Relaxed crystal structures

CsScO2 (P63/mmc), relaxed in HSE06:
{"group": "P6_3/mmc", "cell": {"a": 3.327, "c": 13.374}, "sites": [["Cs", "2c", "1/3", "2/3", 0.25], ["Sc", "2a", 0, 0, 0], ["O", "4f", "1/3", "2/3", 0.5781]]}

RbCuSc2O4 (P-6m2), relaxed in HSE06:
{"group": "P-6m2", "cell": {"a": 3.238, "c": 12.063}, "sites": [["Cu", "1c", "1/3", "2/3", 0], ["Rb", "1d", "1/3", "2/3", 0.5], ["Sc", "2g", 0, 0, 0.2343], ["O", "2h", "1/3", "2/3", 0.1518], ["O", "2i", "2/3", "1/3", 0.3237]]}

RbNaSc2O4 (P63/mmc), relaxed in HSE06:
{"group": "P6_3/mmc", "cell": {"a": 3.204, "c": 23.597}, "sites": [["Na", "2a", 0, 0, 0], ["Rb", "2c", "1/3", "2/3", 0.25], ["Sc", "4f", "1/3", "2/3", 0.6139], ["O", "4f", "1/3", "2/3", 0.0681], ["O", "4e", 0, 0, 0.1598]]}

Rb2ScInO4 (P-3m1), relaxed in HSE06:
{"group": "P-3m1", "cell": {"a": 3.295, "c": 12.798}, "sites": [["Sc", "1a", 0, 0, 0], ["In", "1b", 0, 0, 0.5], ["Rb", "2d", "1/3", "2/3", 0.2485], ["O", "2d", "1/3", "2/3", 0.9174], ["O", "2d", "1/3", "2/3", 0.5884]]}

RbNa2Sc2InO6 (P63/mmc), relaxed in HSE06:
{"group": "P6_3/mmc", "cell": {"a": 3.214, "c": 34.538}, "sites": [["In", "2a", 0, 0, 0], ["Rb", "2b", 0, 0, 0.25], ["Na", "4f", "1/3", "2/3", 0.5794], ["Sc", "4f", "1/3", "2/3", 0.1572], ["O", "4f", "1/3", "2/3", 0.0338], ["O", "4e", 0, 0, 0.1259], ["O", "4f", "1/3", "2/3", 0.6884]]}

Rb2Na4MgSc4HfO12 (Pmma), relaxed in HSE06:
{"group": "Pmma", "cell": {"a": 34.418, "b": 3.188, "c": 5.51}, "sites": [["Mg", "2a", 0, 0, 0], ["Hf", "2d", 0, 0.5, 0.5], ["Rb", "2e", 0.25, 0, 0.0007], ["Rb", "2f", 0.25, 0.5, 0.5002], ["Na", "4i", 0.0786, 0, 0.6745], ["Na", "4j", 0.0778, 0.5, 0.1577], ["Sc", "4i", 0.1564, 0, 0.3337], ["Sc", "4j", 0.1568, 0.5, 0.8334], ["O", "4i", 0.0324, 0, 0.3459], ["O", "4j", 0.031, 0.5, 0.8235], ["O", "4i", 0.1249, 0, 0.0002], ["O", "4j", 0.125, 0.5, 0.5004], ["O", "4i", 0.1882, 0, 0.6671], ["O", "4j", 0.1881, 0.5, 0.1668]]}

RbLiSc2O4 (P63/mmc), relaxed in HSE06:
{"group": "P6_3/mmc", "cell": {"a": 3.176, "c": 22.539}, "sites": [["Li", "2a", 0, 0, 0], ["Rb", "2c", "1/3", "2/3", 0.25], ["Sc", "4f", "1/3", "2/3", 0.6071], ["O", "4f", "1/3", "2/3", 0.0589], ["O", "4e", 0, 0, 0.1555]]}

RbNa2LiSc4O8 (P63/mmc), relaxed in HSE06:
{"group": "P6_3/mmc", "cell": {"a": 3.165, "c": 44.19}, "sites": [["Li", "2a", 0, 0, 0], ["Rb", "2d", "1/3", "2/3", 0.75], ["Na", "4f", "1/3", "2/3", 0.1159], ["Sc", "4f", "1/3", "2/3", 0.5547], ["Sc", "4e", 0, 0, 0.177], ["O", "4f", "1/3", "2/3", 0.03], ["O", "4e", 0, 0, 0.0795], ["O", "4f", "1/3", "2/3", 0.6523], ["O", "4f", "1/3", "2/3", 0.2018]]}

RbNa2LiSc4O8 (R3m), relaxed in HSE06:
{"group": "R3m", "cell": {"a": 3.176, "c": 67.246}, "sites": [["Li", "3a", 0, 0, 0], ["Rb", "3a", 0, 0, 0.5028], ["Na", "3a", 0, 0, 0.0813], ["Na", "3a", 0, 0, 0.2575], ["Sc", "3a", 0, 0, 0.375], ["Sc", "3a", 0, 0, 0.7887], ["Sc", "3a", 0, 0, 0.8846], ["Sc", "3a", 0, 0, 0.6316], ["O", "3a", 0, 0, 0.0264], ["O", "3a", 0, 0, 0.7251], ["O", "3a", 0, 0, 0.4397], ["O", "3a", 0, 0, 0.1388], ["O", "3a", 0, 0, 0.2021], ["O", "3a", 0, 0, 0.5679], ["O", "3a", 0, 0, 0.9492], ["O", "3a", 0, 0, 0.315]]}

RbNa2LiSc4O8 (R-3m), relaxed in HSE06:
{"group": "R-3m", "cell": {"a": 3.165, "c": 66.32}, "sites": [["Li", "3a", 0, 0, 0], ["Rb", "3b", 0, 0, 0.5], ["Na", "6c", 0, 0, 0.7439], ["Sc", "6c", 0, 0, 0.3698], ["Sc", "6c", 0, 0, 0.118], ["O", "6c", 0, 0, 0.6867], ["O", "6c", 0, 0, 0.053], ["O", "6c", 0, 0, 0.4348], ["O", "6c", 0, 0, 0.8012]]}
